Relaxed crystal structures

Hf5N4 (P-3m1), relaxed in r2SCAN+D4:
{"group": "P-3m1", "cell": {"a": 3.2, "c": 12.981}, "sites": [["Hf", "1a", 0, 0, 0], ["N", "2d", "1/3", "2/3", 0.1009], ["Hf", "2d", "1/3", "2/3", 0.7974], ["N", "2c", 0, 0, 0.2992], ["Hf", "2d", "1/3", "2/3", 0.403]]}

Hf4N3F2 (P-3m1), relaxed in r2SCAN+D4:
{"group": "P-3m1", "cell": {"a": 3.215, "c": 12.414}, "sites": [["N", "1a", 0, 0, 0], ["Hf", "2d", "1/3", "2/3", 0.1076], ["N", "2d", "1/3", "2/3", 0.7894], ["Hf", "2c", 0, 0, 0.3012], ["F", "2d", "1/3", "2/3", 0.409]]}

Zr4N3Cl2 (P-3m1), relaxed in r2SCAN+D4:
{"group": "P-3m1", "cell": {"a": 3.318, "c": 14.31}, "sites": [["N", "1a", 0, 0, 0], ["Zr", "2d", "1/3", "2/3", 0.0934], ["N", "2d", "1/3", "2/3", 0.82], ["Zr", "2c", 0, 0, 0.2627], ["Cl", "2d", "1/3", "2/3", 0.3894]]}

Zr4N3Cl2 (P-3m1), relaxed in LDA:
{"group": "P-3m1", "cell": {"a": 3.259, "c": 14.101}, "sites": [["N", "1a", 0, 0, 0], ["Zr", "2d", "1/3", "2/3", 0.0938], ["N", "2d", "1/3", "2/3", 0.8185], ["Zr", "2c", 0, 0, 0.2665], ["Cl", "2d", "1/3", "2/3", 0.3934]]}

Zr4CN2Cl2 (P-3m1), relaxed in r2SCAN+D4:
{"group": "P-3m1", "cell": {"a": 3.325, "c": 14.5}, "sites": [["C", "1a", 0, 0, 0], ["Zr", "2d", "1/3", "2/3", 0.0919], ["N", "2d", "1/3", "2/3", 0.8162], ["Zr", "2c", 0, 0, 0.265], ["Cl", "2d", "1/3", "2/3", 0.3903]]}

Zr5N4 (P-3m1), relaxed in r2SCAN+D4:
{"group": "P-3m1", "cell": {"a": 3.25, "c": 13.167}, "sites": [["Zr", "1a", 0, 0, 0], ["N", "2d", "1/3", "2/3", 0.1003], ["Zr", "2d", "1/3", "2/3", 0.7986], ["N", "2c", 0, 0, 0.2995], ["Zr", "2d", "1/3", "2/3", 0.3995]]}

Zr4N3Cl2 (P-3m1), relaxed in r2SCAN+D4:
{"group": "P-3m1", "cell": {"a": 3.269, "c": 14.64}, "sites": [["N", "1a", 0, 0, 0], ["Zr", "2d", "1/3", "2/3", 0.0902], ["N", "2d", "1/3", "2/3", 0.8217], ["Zr", "2c", 0, 0, 0.267], ["Cl", "2d", "1/3", "2/3", 0.6091]]}

Nb4C3Cl2 (P-3m1), relaxed in r2SCAN+D4:
{"group": "P-3m1", "cell": {"a": 3.165, "c": 14.518}, "sites": [["C", "1a", 0, 0, 0], ["Nb", "2d", "1/3", "2/3", 0.0887], ["C", "2d", "1/3", "2/3", 0.8195], ["Nb", "2c", 0, 0, 0.2632], ["Cl", "2d", "1/3", "2/3", 0.6111]]}

Hf4C2NCl2 (P-3m1), relaxed in r2SCAN+D4:
{"group": "P-3m1", "cell": {"a": 3.298, "c": 14.456}, "sites": [["N", "1a", 0, 0, 0], ["Hf", "2d", "1/3", "2/3", 0.093], ["C", "2d", "1/3", "2/3", 0.8172], ["Hf", "2c", 0, 0, 0.2648], ["Cl", "2d", "1/3", "2/3", 0.3895]]}

Hf4C3Cl2 (P-3m1), relaxed in r2SCAN+D4:
{"group": "P-3m1", "cell": {"a": 3.346, "c": 14.377}, "sites": [["C", "1a", 0, 0, 0], ["Hf", "2d", "1/3", "2/3", 0.0873], ["C", "2d", "1/3", "2/3", 0.8109], ["Hf", "2c", 0, 0, 0.2632], ["Cl", "2d", "1/3", "2/3", 0.3892]]}

Hf4C3Br2 (P-3m1), relaxed in r2SCAN:
{"group": "P-3m1", "cell": {"a": 3.387, "c": 15.103}, "sites": [["C", "1a", 0, 0, 0], ["Hf", "2d", "1/3", "2/3", 0.0827], ["C", "2d", "1/3", "2/3", 0.8203], ["Hf", "2c", 0, 0, 0.2493], ["Br", "2d", "1/3", "2/3", 0.3802]]}

Sc2Hf2C2NCl2 (P-3m1), relaxed in r2SCAN:
{"group": "P-3m1", "cell": {"a": 3.324, "c": 14.465}, "sites": [["N", "1a", 0, 0, 0], ["Hf", "2d", "1/3", "2/3", 0.0909], ["C", "2d", "1/3", "2/3", 0.8199], ["Sc", "2c", 0, 0, 0.2662], ["Cl", "2d", "1/3", "2/3", 0.3837]]}

Hf2Zr2C3Cl2 (P-3m1), relaxed in r2SCAN+D4:
{"group": "P-3m1", "cell": {"a": 3.365, "c": 14.427}, "sites": [["C", "1a", 0, 0, 0], ["Hf", "2d", "1/3", "2/3", 0.0873], ["C", "2d", "1/3", "2/3", 0.8136], ["Zr", "2c", 0, 0, 0.264], ["Cl", "2d", "1/3", "2/3", 0.3904]]}

Hf2Zr2C3Cl2 (P-3m1), relaxed in r2SCAN+D4:
{"group": "P-3m1", "cell": {"a": 3.353, "c": 28.993}, "sites": [["C", "1a", 0, 0, 0], ["Zr", "2d", "1/3", "2/3", 0.0419], ["Cl", "2d", "1/3", "2/3", 0.8956], ["Cl", "2c", 0, 0, 0.2137], ["Zr", "2d", "1/3", "2/3", 0.2764], ["C", "2d", "1/3", "2/3", 0.684], ["Hf", "2c", 0, 0, 0.3652], ["C", "2d", "1/3", "2/3", 0.4087], ["Hf", "2d", "1/3", "2/3", 0.5452], ["C", "1b", 0, 0, 0.5]]}

Hf2Zr2C3Cl2 (R-3m), relaxed in r2SCAN+D4:
{"group": "R-3m", "cell": {"a": 3.365, "c": 43.285}, "sites": [["C", "3a", 0, 0, 0], ["Hf", "6c", 0, 0, 0.6957], ["C", "6c", 0, 0, 0.3955], ["Zr", "6c", 0, 0, 0.088], ["Cl", "6c", 0, 0, 0.7968]]}
